Relaxed crystal structures

PbZn11Mo12O48 (C2), relaxed in r2SCANh:
{"group": "C2", "cell": {"a": 13.68, "b": 11.588, "c": 10.785, "beta": 110.19}, "sites": [["Pb", "2a", 0, 0, 0], ["Zn", "2a", 0, 0.4877, 0], ["Zn", "4c", 0.0795, 0.8024, 0.8282], ["Zn", "4c", 0.0815, 0.2949, 0.8326], ["Zn", "4c", 0.1649, 0.0037, 0.6738], ["Zn", "4c", 0.1658, 0.4953, 0.6653], ["Zn", "4c", 0.2471, 0.8064, 0.501], ["Mo", "2b", 0, 0.247, 0.5], ["Mo", "2b", 0, 0.7444, 0.5], ["Mo", "4c", 0.0815, 0.5548, 0.3323], ["Mo", "4c", 0.0899, 0.0578, 0.3451], ["Mo", "4c", 0.1694, 0.7428, 0.1743], ["Mo", "4c", 0.1705, 0.246, 0.1656], ["Mo", "4c", 0.2406, 0.5556, 0.9974], ["O", "4c", 0.0256, 0.4611, 0.1977], ["O", "4c", 0.029, 0.953, 0.2263], ["O", "4c", 0.0373, 0.102, 0.6339], ["O", "4c", 0.0397, 0.5963, 0.6361], ["O", "4c", 0.0454, 0.1968, 0.1906], ["O", "4c", 0.0446, 0.7015, 0.2011], ["O", "4c", 0.0578, 0.3373, 0.6381], ["O", "4c", 0.0601, 0.8366, 0.6339], ["O", "4c", 0.1099, 0.3386, 0.0294], ["O", "4c", 0.113, 0.8255, 0.0301], ["O", "4c", 0.1223, 0.5949, 0.0303], ["O", "4c", 0.1225, 0.7028, 0.4686], ["O", "4c", 0.1243, 0.207, 0.4709], ["O", "4c", 0.1409, 0.1101, 0.0307], ["O", "4c", 0.1408, 0.4645, 0.4696], ["O", "4c", 0.1487, 0.9687, 0.4837], ["O", "4c", 0.1897, 0.4634, 0.8607], ["O", "4c", 0.1926, 0.9652, 0.8666], ["O", "4c", 0.204, 0.7065, 0.8597], ["O", "4c", 0.2053, 0.5971, 0.3006], ["O", "4c", 0.2076, 0.0964, 0.3029], ["O", "4c", 0.2105, 0.1998, 0.8576], ["O", "4c", 0.2243, 0.3356, 0.3037], ["O", "4c", 0.2253, 0.84, 0.3062]]}

Zn11GeMo12O48 (C2), relaxed in r2SCANh:
{"group": "C2", "cell": {"a": 13.515, "b": 11.361, "c": 10.795, "beta": 111.03}, "sites": [["Zn", "2a", 0, 0, 0], ["Zn", "4c", 0.088, 0.8148, 0.837], ["Zn", "4c", 0.0918, 0.3057, 0.8411], ["Zn", "4c", 0.1696, 0.4967, 0.6664], ["Zn", "4c", 0.1702, 0.9981, 0.6707], ["Zn", "4c", 0.2495, 0.8102, 0.5036], ["Ge", "2a", 0, 0.4796, 0], ["Mo", "2b", 0, 0.2514, 0.5], ["Mo", "2b", 0, 0.7493, 0.5], ["Mo", "4c", 0.0798, 0.0603, 0.3328], ["Mo", "4c", 0.081, 0.5603, 0.3331], ["Mo", "4c", 0.1621, 0.7497, 0.1703], ["Mo", "4c", 0.1643, 0.2466, 0.1717], ["Mo", "4c", 0.2457, 0.5632, 0.9933], ["O", "4c", 0.0221, 0.9659, 0.1958], ["O", "4c", 0.0242, 0.4701, 0.187], ["O", "4c", 0.0368, 0.207, 0.1956], ["O", "4c", 0.0396, 0.7093, 0.2013], ["O", "4c", 0.0419, 0.5995, 0.6364], ["O", "4c", 0.0425, 0.1013, 0.6356], ["O", "4c", 0.0581, 0.8427, 0.6361], ["O", "4c", 0.0597, 0.3433, 0.6384], ["O", "4c", 0.1001, 0.3534, 0.0259], ["O", "4c", 0.1052, 0.842, 0.0322], ["O", "4c", 0.1114, 0.5897, 0.0271], ["O", "4c", 0.1231, 0.2088, 0.469], ["O", "4c", 0.1234, 0.7045, 0.4695], ["O", "4c", 0.1276, 0.1013, 0.0316], ["O", "4c", 0.1412, 0.4642, 0.4669], ["O", "4c", 0.1421, 0.9676, 0.4697], ["O", "4c", 0.1891, 0.4637, 0.8608], ["O", "4c", 0.1923, 0.9701, 0.8684], ["O", "4c", 0.2054, 0.1043, 0.3033], ["O", "4c", 0.2046, 0.603, 0.3046], ["O", "4c", 0.2084, 0.7076, 0.8733], ["O", "4c", 0.218, 0.2025, 0.8631], ["O", "4c", 0.224, 0.8449, 0.3048], ["O", "4c", 0.2319, 0.3457, 0.3027]]}

Zn11GeMo12O48 (C2), no spin, relaxed in r2SCANh:
{"group": "C2", "cell": {"a": 13.483, "b": 11.406, "c": 10.779, "beta": 110.83}, "sites": [["Ge", "2a", 0, -0.0155, 0], ["Zn", "2a", 0, 0.4907, 0], ["Zn", "4c", 0.0873, 0.8046, 0.8345], ["Zn", "4c", 0.0862, 0.3072, 0.8342], ["Zn", "4c", 0.168, -0.0062, 0.6646], ["Zn", "4c", 0.1685, 0.4934, 0.6684], ["Zn", "4c", 0.2496, 0.8063, 0.4975], ["Mo", "2b", 0, 0.2446, 0.5], ["Mo", "2b", 0, 0.7454, 0.5], ["Mo", "4c", 0.0818, 0.5548, 0.3329], ["Mo", "4c", 0.0817, 0.0559, 0.3323], ["Mo", "4c", 0.1642, 0.7444, 0.1674], ["Mo", "4c", 0.1643, 0.2442, 0.1691], ["Mo", "4c", 0.2496, 0.5555, 1.0026], ["O", "4c", 0.0235, 0.4604, 0.1966], ["O", "4c", 0.0223, 0.9612, 0.1885], ["O", "4c", 0.0419, 0.0966, 0.6375], ["O", "4c", 0.0418, 0.5972, 0.6368], ["O", "4c", 0.0406, 0.2028, 0.1987], ["O", "4c", 0.0396, 0.7018, 0.1955], ["O", "4c", 0.059, 0.3383, 0.6364], ["O", "4c", 0.0596, 0.8386, 0.6374], ["O", "4c", 0.106, 0.3356, 0.0301], ["O", "4c", 0.1015, 0.8434, 0.0275], ["O", "4c", 0.1252, 0.5955, 0.0303], ["O", "4c", 0.1234, 0.7027, 0.4694], ["O", "4c", 0.1241, 0.2005, 0.4708], ["O", "4c", 0.1151, 0.0872, 0.0263], ["O", "4c", 0.1421, 0.4621, 0.47], ["O", "4c", 0.1436, 0.9599, 0.4674], ["O", "4c", 0.1914, 0.4615, 0.8652], ["O", "4c", 0.1901, 0.9607, 0.8615], ["O", "4c", 0.2151, 0.6989, 0.8669], ["O", "4c", 0.2058, 0.5991, 0.302], ["O", "4c", 0.2058, 0.0977, 0.301], ["O", "4c", 0.2113, 0.203, 0.8666], ["O", "4c", 0.2247, 0.3389, 0.3037], ["O", "4c", 0.2264, 0.8405, 0.3014]]}

Zn12Mo11SeO48 (C2), relaxed in r2SCANh:
{"group": "C2", "cell": {"a": 13.513, "b": 11.411, "c": 10.725, "beta": 110.63}, "sites": [["Zn", "2a", 0, 0, 0], ["Zn", "2a", 0, 0.4961, 0], ["Zn", "4c", 0.0796, 0.3048, 0.8191], ["Zn", "4c", 0.0829, 0.812, 0.834], ["Zn", "4c", 0.1584, 0.4885, 0.6583], ["Zn", "4c", 0.1669, 0.0016, 0.6701], ["Zn", "4c", 0.2477, 0.3112, 0.4967], ["Mo", "2b", 0, 0.7512, 0.5], ["Mo", "4c", 0.0827, 0.5606, 0.3319], ["Mo", "4c", 0.09, 0.0621, 0.3375], ["Mo", "4c", 0.1652, 0.2505, 0.1604], ["Mo", "4c", 0.1674, 0.7505, 0.1677], ["Mo", "4c", 0.2457, 0.5587, 0.9945], ["Se", "2b", 0, 0.2341, 0.5], ["O", "4c", 0.0226, 0.9714, 0.2003], ["O", "4c", 0.0245, 0.4651, 0.1968], ["O", "4c", 0.04, 0.1092, 0.6289], ["O", "4c", 0.0399, 0.6016, 0.6356], ["O", "4c", 0.0427, 0.7077, 0.197], ["O", "4c", 0.0447, 0.2063, 0.1946], ["O", "4c", 0.0537, 0.3344, 0.6256], ["O", "4c", 0.0591, 0.8445, 0.6374], ["O", "4c", 0.1067, 0.8444, 0.0305], ["O", "4c", 0.1076, 0.3438, 0.0244], ["O", "4c", 0.1206, 0.2092, 0.4688], ["O", "4c", 0.1238, 0.709, 0.4694], ["O", "4c", 0.1246, 0.6015, 0.0278], ["O", "4c", 0.1284, 0.1009, 0.0346], ["O", "4c", 0.1417, 0.9668, 0.4735], ["O", "4c", 0.145, 0.4667, 0.4673], ["O", "4c", 0.1885, 0.4643, 0.8579], ["O", "4c", 0.1921, 0.968, 0.8657], ["O", "4c", 0.2069, 0.6033, 0.301], ["O", "4c", 0.2087, 0.7071, 0.8657], ["O", "4c", 0.2112, 0.1004, 0.31], ["O", "4c", 0.2108, 0.2072, 0.8639], ["O", "4c", 0.2244, 0.8447, 0.3045], ["O", "4c", 0.2256, 0.3415, 0.2999]]}

CdZn11Mo12O48 (C2), relaxed in r2SCANh:
{"group": "C2", "cell": {"a": 13.571, "b": 11.512, "c": 10.783, "beta": 110.32}, "sites": [["Cd", "2a", 0, 0, 0], ["Zn", "2a", 0, 0.4979, 0], ["Zn", "4c", 0.0823, 0.3074, 0.8328], ["Zn", "4c", 0.0817, 0.81, 0.8308], ["Zn", "4c", 0.1658, 0.0042, 0.6704], ["Zn", "4c", 0.1661, 0.501, 0.6657], ["Zn", "4c", 0.2489, 0.812, 0.5013], ["Mo", "2b", 0, 0.2522, 0.5], ["Mo", "2b", 0, 0.7509, 0.5], ["Mo", "4c", 0.0827, 0.5611, 0.3327], ["Mo", "4c", 0.0864, 0.0622, 0.3392], ["Mo", "4c", 0.1681, 0.2517, 0.1656], ["Mo", "4c", 0.1683, 0.7504, 0.1704], ["Mo", "4c", 0.2453, 0.5612, 0.9981], ["O", "4c", 0.025, 0.4677, 0.1972], ["O", "4c", 0.0261, 0.9624, 0.2122], ["O", "4c", 0.039, 0.1058, 0.6347], ["O", "4c", 0.04, 0.603, 0.636], ["O", "4c", 0.0442, 0.2064, 0.1944], ["O", "4c", 0.0439, 0.7081, 0.199], ["O", "4c", 0.0586, 0.3441, 0.6371], ["O", "4c", 0.0597, 0.8435, 0.6352], ["O", "4c", 0.1087, 0.345, 0.0296], ["O", "4c", 0.1104, 0.8392, 0.0302], ["O", "4c", 0.1232, 0.7088, 0.4688], ["O", "4c", 0.124, 0.2111, 0.4697], ["O", "4c", 0.1244, 0.603, 0.0298], ["O", "4c", 0.1338, 0.11, 0.0318], ["O", "4c", 0.1419, 0.4692, 0.4695], ["O", "4c", 0.145, 0.9713, 0.4768], ["O", "4c", 0.1901, 0.4682, 0.8617], ["O", "4c", 0.1921, 0.9699, 0.8651], ["O", "4c", 0.2064, 0.6034, 0.3014], ["O", "4c", 0.2073, 0.1028, 0.3031], ["O", "4c", 0.2069, 0.7106, 0.8624], ["O", "4c", 0.2101, 0.2077, 0.8613], ["O", "4c", 0.2253, 0.3431, 0.303], ["O", "4c", 0.2255, 0.8448, 0.305]]}

Zn11ZrMo12O48 (C2), relaxed in r2SCANh:
{"group": "C2", "cell": {"a": 13.64, "b": 11.424, "c": 10.822, "beta": 110.88}, "sites": [["Zn", "2a", 0, 0, 0], ["Zn", "4c", 0.0861, 0.813, 0.8363], ["Zn", "4c", 0.0884, 0.3048, 0.8393], ["Zn", "4c", 0.168, 0.5019, 0.6718], ["Zn", "4c", 0.1688, 1.0032, 0.6671], ["Zn", "4c", 0.2507, 0.8149, 0.4991], ["Zr", "2a", 0, 0.4865, 0], ["Mo", "2b", 0, 0.2555, 0.5], ["Mo", "2b", 0, 0.7547, 0.5], ["Mo", "4c", 0.0777, 0.0644, 0.3303], ["Mo", "4c", 0.0853, 0.5662, 0.3414], ["Mo", "4c", 0.1651, 0.7531, 0.1689], ["Mo", "4c", 0.1705, 0.2475, 0.1795], ["Mo", "4c", 0.2521, 0.5666, 0.9967], ["O", "4c", 0.0218, 0.9681, 0.1957], ["O", "4c", 0.0275, 0.4701, 0.2033], ["O", "4c", 0.0402, 0.2092, 0.2013], ["O", "4c", 0.0421, 0.7105, 0.1977], ["O", "4c", 0.0399, 0.6059, 0.6346], ["O", "4c", 0.0418, 0.1046, 0.6354], ["O", "4c", 0.0581, 0.8466, 0.6364], ["O", "4c", 0.0593, 0.3471, 0.6376], ["O", "4c", 0.1045, 0.3461, 0.0278], ["O", "4c", 0.107, 0.8457, 0.032], ["O", "4c", 0.1234, 0.6015, 0.0323], ["O", "4c", 0.1224, 0.213, 0.47], ["O", "4c", 0.1236, 0.7123, 0.4697], ["O", "4c", 0.1257, 0.1035, 0.0311], ["O", "4c", 0.1437, 0.4714, 0.4751], ["O", "4c", 0.1418, 0.9737, 0.4684], ["O", "4c", 0.1904, 0.469, 0.8644], ["O", "4c", 0.1915, 0.9744, 0.8641], ["O", "4c", 0.2056, 0.1056, 0.3016], ["O", "4c", 0.2057, 0.6066, 0.3073], ["O", "4c", 0.2082, 0.71, 0.8738], ["O", "4c", 0.2132, 0.2083, 0.8596], ["O", "4c", 0.2244, 0.8476, 0.3037], ["O", "4c", 0.232, 0.3484, 0.3071]]}

PbZn11Mo12O48 (C2), relaxed in HSE06:
{"group": "C2", "cell": {"a": 14.149, "b": 13.033, "c": 10.402, "beta": 109.18}, "sites": [["Pb", "2a", 0, 0, 0], ["Zn", "2a", 0, 0.5452, 0], ["Zn", "4c", 0.0813, 0.2663, 0.83], ["Zn", "4c", 0.0842, 0.7697, 0.8323], ["Zn", "4c", 0.1651, 0.5447, 0.6612], ["Zn", "4c", 0.1671, 0.0564, 0.6849], ["Zn", "4c", 0.2481, 0.7744, 0.5023], ["Mo", "2b", 0, 0.2527, 0.5], ["Mo", "2b", 0, 0.7447, 0.5], ["Mo", "4c", 0.0831, 0.5708, 0.3314], ["Mo", "4c", 0.0898, 0.0709, 0.3539], ["Mo", "4c", 0.1638, 0.242, 0.1634], ["Mo", "4c", 0.167, 0.7475, 0.1695], ["Mo", "4c", 0.2425, 0.5701, 0.9901], ["O", "4c", 0.0341, 0.121, 0.6404], ["O", "4c", 0.0358, 0.492, 0.1897], ["O", "4c", 0.0364, 0.6124, 0.6435], ["O", "4c", 0.0401, 0.9749, 0.2387], ["O", "4c", 0.0465, 0.1953, 0.1873], ["O", "4c", 0.0458, 0.3305, 0.6437], ["O", "4c", 0.0462, 0.7052, 0.1901], ["O", "4c", 0.0492, 0.8232, 0.6408], ["O", "4c", 0.1168, 0.3214, 0.0224], ["O", "4c", 0.1182, 0.8262, 0.0246], ["O", "4c", 0.1205, 0.7019, 0.4765], ["O", "4c", 0.1222, 0.2105, 0.4824], ["O", "4c", 0.1264, 0.6161, 0.0183], ["O", "4c", 0.1322, 0.4905, 0.4712], ["O", "4c", 0.1368, 0.1123, 0.028], ["O", "4c", 0.1395, 0.9988, 0.5013], ["O", "4c", 0.1964, 0.4888, 0.8512], ["O", "4c", 0.201, 0.6166, 0.3048], ["O", "4c", 0.2048, 0.1099, 0.3152], ["O", "4c", 0.2055, 0.9921, 0.8669], ["O", "4c", 0.2123, 0.3212, 0.3048], ["O", "4c", 0.2117, 0.7017, 0.8555], ["O", "4c", 0.2131, 0.828, 0.3089], ["O", "4c", 0.2135, 0.2029, 0.8519]]}

Zn12Mo11TeO48 (C2), relaxed in r2SCANh:
{"group": "C2", "cell": {"a": 13.555, "b": 11.444, "c": 10.773, "beta": 110.76}, "sites": [["Zn", "2a", 0, 0, 0], ["Zn", "2a", 0, 0.4988, 0], ["Zn", "4c", 0.08, 0.3056, 0.8246], ["Zn", "4c", 0.0825, 0.8109, 0.8338], ["Zn", "4c", 0.1564, 0.4873, 0.6596], ["Zn", "4c", 0.1671, 0.9996, 0.6703], ["Zn", "4c", 0.2492, 0.8119, 0.5029], ["Mo", "2b", 0, 0.7503, 0.5], ["Mo", "4c", 0.0831, 0.5603, 0.3319], ["Mo", "4c", 0.093, 0.0603, 0.3345], ["Mo", "4c", 0.166, 0.2504, 0.1598], ["Mo", "4c", 0.1672, 0.7501, 0.1675], ["Mo", "4c", 0.2472, 0.5593, 0.9973], ["Te", "2b", 0, 0.2336, 0.5], ["O", "4c", 0.0243, 0.9695, 0.199], ["O", "4c", 0.0252, 0.4666, 0.1956], ["O", "4c", 0.0393, 0.6021, 0.6361], ["O", "4c", 0.0398, 0.1055, 0.6336], ["O", "4c", 0.043, 0.7075, 0.197], ["O", "4c", 0.0463, 0.2055, 0.1952], ["O", "4c", 0.0583, 0.3422, 0.636], ["O", "4c", 0.0588, 0.8436, 0.6371], ["O", "4c", 0.1073, 0.3438, 0.0247], ["O", "4c", 0.1069, 0.8435, 0.0305], ["O", "4c", 0.1235, 0.7081, 0.4701], ["O", "4c", 0.1256, 0.6015, 0.0293], ["O", "4c", 0.1274, 0.1019, 0.0321], ["O", "4c", 0.1275, 0.2074, 0.466], ["O", "4c", 0.1422, 0.9669, 0.4723], ["O", "4c", 0.1445, 0.4661, 0.4668], ["O", "4c", 0.1904, 0.466, 0.8615], ["O", "4c", 0.1909, 0.9673, 0.8647], ["O", "4c", 0.2071, 0.6025, 0.3016], ["O", "4c", 0.2091, 0.7077, 0.867], ["O", "4c", 0.2106, 0.2075, 0.8633], ["O", "4c", 0.2126, 0.097, 0.3056], ["O", "4c", 0.2236, 0.8436, 0.304], ["O", "4c", 0.2263, 0.3408, 0.299]]}

Zn11SnMo12O48 (C2), relaxed in r2SCANh:
{"group": "C2", "cell": {"a": 13.601, "b": 11.415, "c": 10.819, "beta": 110.96}, "sites": [["Zn", "2a", 0, 0, 0], ["Zn", "4c", 0.087, 0.8142, 0.8364], ["Zn", "4c", 0.0898, 0.3059, 0.8383], ["Zn", "4c", 0.1685, 0.5012, 0.6703], ["Zn", "4c", 0.1694, 0.0019, 0.6684], ["Zn", "4c", 0.2496, 0.3143, 0.4996], ["Sn", "2a", 0, 0.4845, 0], ["Mo", "2b", 0, 0.2545, 0.5], ["Mo", "2b", 0, 0.7537, 0.5], ["Mo", "4c", 0.0786, 0.0637, 0.3314], ["Mo", "4c", 0.0844, 0.5652, 0.3397], ["Mo", "4c", 0.1631, 0.7527, 0.1684], ["Mo", "4c", 0.1682, 0.248, 0.177], ["Mo", "4c", 0.2493, 0.0667, 0.0043], ["O", "4c", 0.0219, 0.9683, 0.1959], ["O", "4c", 0.0256, 0.4699, 0.2002], ["O", "4c", 0.039, 0.2092, 0.1987], ["O", "4c", 0.0404, 0.6048, 0.6346], ["O", "4c", 0.0411, 0.711, 0.1989], ["O", "4c", 0.0421, 0.1043, 0.6356], ["O", "4c", 0.058, 0.8461, 0.6363], ["O", "4c", 0.0598, 0.3462, 0.6377], ["O", "4c", 0.1054, 0.3485, 0.0263], ["O", "4c", 0.1063, 0.8461, 0.0318], ["O", "4c", 0.1196, 0.6012, 0.0308], ["O", "4c", 0.1225, 0.2123, 0.4692], ["O", "4c", 0.1236, 0.7107, 0.4697], ["O", "4c", 0.1262, 0.1034, 0.0314], ["O", "4c", 0.1417, 0.9723, 0.4688], ["O", "4c", 0.1431, 0.4698, 0.4732], ["O", "4c", 0.1898, 0.4689, 0.8634], ["O", "4c", 0.1917, 0.974, 0.8656], ["O", "4c", 0.2054, 0.1059, 0.3028], ["O", "4c", 0.2053, 0.6059, 0.3067], ["O", "4c", 0.2084, 0.71, 0.8723], ["O", "4c", 0.2153, 0.2071, 0.8616], ["O", "4c", 0.2242, 0.8467, 0.3037], ["O", "4c", 0.2323, 0.3484, 0.3057]]}

MgZn11Mo12O48 (C2), relaxed in r2SCANh:
{"group": "C2", "cell": {"a": 13.493, "b": 11.453, "c": 10.768, "beta": 110.45}, "sites": [["Mg", "2a", 0, 0, 0], ["Zn", "2a", 0, 0.5086, 0], ["Zn", "4c", 0.083, 0.3188, 0.8332], ["Zn", "4c", 0.0836, 0.8175, 0.8329], ["Zn", "4c", 0.1667, 0.0073, 0.6669], ["Zn", "4c", 0.1665, 0.5074, 0.6667], ["Zn", "4c", 0.2499, 0.8184, 0.5], ["Mo", "2b", 0, 0.2581, 0.5], ["Mo", "2b", 0, 0.7578, 0.5], ["Mo", "4c", 0.0834, 0.0675, 0.3338], ["Mo", "4c", 0.0836, 0.5678, 0.3334], ["Mo", "4c", 0.1665, 0.2576, 0.1665], ["Mo", "4c", 0.1666, 0.7579, 0.1659], ["Mo", "4c", 0.2494, 0.0677, 0.0004], ["O", "4c", 0.0245, 0.4749, 0.1966], ["O", "4c", 0.0246, 0.9747, 0.1977], ["O", "4c", 0.0403, 0.1103, 0.6357], ["O", "4c", 0.0403, 0.6102, 0.636], ["O", "4c", 0.0428, 0.2152, 0.1974], ["O", "4c", 0.043, 0.7155, 0.1969], ["O", "4c", 0.059, 0.3511, 0.6366], ["O", "4c", 0.0591, 0.8508, 0.6365], ["O", "4c", 0.1068, 0.8524, 0.03], ["O", "4c", 0.1076, 0.3506, 0.03], ["O", "4c", 0.1237, 0.2156, 0.4694], ["O", "4c", 0.1237, 0.7154, 0.4691], ["O", "4c", 0.1264, 0.1091, 0.031], ["O", "4c", 0.1265, 0.6109, 0.0307], ["O", "4c", 0.1424, 0.4747, 0.4699], ["O", "4c", 0.1425, 0.9745, 0.4705], ["O", "4c", 0.1907, 0.4745, 0.8633], ["O", "4c", 0.1912, 0.9748, 0.8633], ["O", "4c", 0.2071, 0.11, 0.3029], ["O", "4c", 0.2071, 0.6104, 0.3025], ["O", "4c", 0.2097, 0.2159, 0.8645], ["O", "4c", 0.2095, 0.7153, 0.8638], ["O", "4c", 0.2254, 0.3507, 0.3031], ["O", "4c", 0.2255, 0.8504, 0.3029]]}

HgZn11Mo12O48 (C2), relaxed in r2SCANh:
{"group": "C2", "cell": {"a": 13.593, "b": 11.527, "c": 10.793, "beta": 110.3}, "sites": [["Hg", "2a", 0, 0, 0], ["Zn", "2a", 0, 0.4918, 0], ["Zn", "4c", 0.0813, 0.8062, 0.8304], ["Zn", "4c", 0.0824, 0.3017, 0.8329], ["Zn", "4c", 0.1656, 0.0017, 0.6711], ["Zn", "4c", 0.1661, 0.4969, 0.6657], ["Zn", "4c", 0.2484, 0.8083, 0.5011], ["Mo", "2b", 0, 0.2486, 0.5], ["Mo", "2b", 0, 0.7467, 0.5], ["Mo", "4c", 0.0823, 0.557, 0.3326], ["Mo", "4c", 0.0872, 0.0586, 0.3407], ["Mo", "4c", 0.1684, 0.7462, 0.1715], ["Mo", "4c", 0.1688, 0.248, 0.1661], ["Mo", "4c", 0.2437, 0.5569, 0.9983], ["O", "4c", 0.0251, 0.4635, 0.1974], ["O", "4c", 0.0264, 0.9563, 0.2174], ["O", "4c", 0.0387, 0.1025, 0.6345], ["O", "4c", 0.04, 0.5988, 0.636], ["O", "4c", 0.044, 0.7041, 0.1995], ["O", "4c", 0.0447, 0.2022, 0.1943], ["O", "4c", 0.0585, 0.3401, 0.6373], ["O", "4c", 0.0601, 0.8391, 0.6347], ["O", "4c", 0.1089, 0.3408, 0.0298], ["O", "4c", 0.1112, 0.8332, 0.0301], ["O", "4c", 0.1231, 0.7049, 0.4685], ["O", "4c", 0.1241, 0.2077, 0.4701], ["O", "4c", 0.1236, 0.5982, 0.0297], ["O", "4c", 0.1356, 0.1078, 0.0314], ["O", "4c", 0.1417, 0.4656, 0.4695], ["O", "4c", 0.1461, 0.9685, 0.4787], ["O", "4c", 0.1901, 0.4642, 0.8617], ["O", "4c", 0.1925, 0.9659, 0.8652], ["O", "4c", 0.206, 0.5995, 0.301], ["O", "4c", 0.2064, 0.7068, 0.862], ["O", "4c", 0.2073, 0.0986, 0.3025], ["O", "4c", 0.2104, 0.203, 0.8605], ["O", "4c", 0.2253, 0.339, 0.3034], ["O", "4c", 0.2255, 0.8414, 0.3053]]}

Zn12WMo11O48 (C2), relaxed in r2SCANh:
{"group": "C2", "cell": {"a": 13.501, "b": 11.457, "c": 10.77, "beta": 110.51}, "sites": [["Zn", "2a", 0, 0, 0], ["Zn", "2a", 0, 0.5002, 0], ["Zn", "4c", 0.0828, 0.3113, 0.8316], ["Zn", "4c", 0.0833, 0.8112, 0.8335], ["Zn", "4c", 0.1647, 0.4974, 0.6655], ["Zn", "4c", 0.1663, 0.0003, 0.6675], ["Zn", "4c", 0.2496, 0.8112, 0.5008], ["W", "2b", 0, 0.247, 0.5], ["Mo", "2b", 0, 0.7507, 0.5], ["Mo", "4c", 0.0833, 0.5606, 0.333], ["Mo", "4c", 0.0856, 0.0606, 0.3337], ["Mo", "4c", 0.1663, 0.2508, 0.1652], ["Mo", "4c", 0.1668, 0.7508, 0.1669], ["Mo", "4c", 0.2497, 0.5607, 0.9997], ["O", "4c", 0.0244, 0.4674, 0.1965], ["O", "4c", 0.0243, 0.9682, 0.1973], ["O", "4c", 0.0397, 0.1039, 0.6346], ["O", "4c", 0.0402, 0.6029, 0.636], ["O", "4c", 0.0429, 0.7082, 0.1973], ["O", "4c", 0.0435, 0.2081, 0.1971], ["O", "4c", 0.0589, 0.8438, 0.6367], ["O", "4c", 0.0595, 0.3438, 0.6363], ["O", "4c", 0.1076, 0.3441, 0.0291], ["O", "4c", 0.1075, 0.8439, 0.0302], ["O", "4c", 0.1236, 0.7081, 0.4694], ["O", "4c", 0.1251, 0.2081, 0.4687], ["O", "4c", 0.1263, 0.1032, 0.0308], ["O", "4c", 0.1263, 0.603, 0.0306], ["O", "4c", 0.1424, 0.9675, 0.4706], ["O", "4c", 0.1428, 0.4673, 0.4692], ["O", "4c", 0.1912, 0.4674, 0.8635], ["O", "4c", 0.1907, 0.9679, 0.8635], ["O", "4c", 0.2071, 0.603, 0.3024], ["O", "4c", 0.2081, 0.1017, 0.3028], ["O", "4c", 0.2096, 0.2085, 0.8636], ["O", "4c", 0.2096, 0.7083, 0.8649], ["O", "4c", 0.2251, 0.8439, 0.3035], ["O", "4c", 0.2259, 0.3432, 0.3022]]}
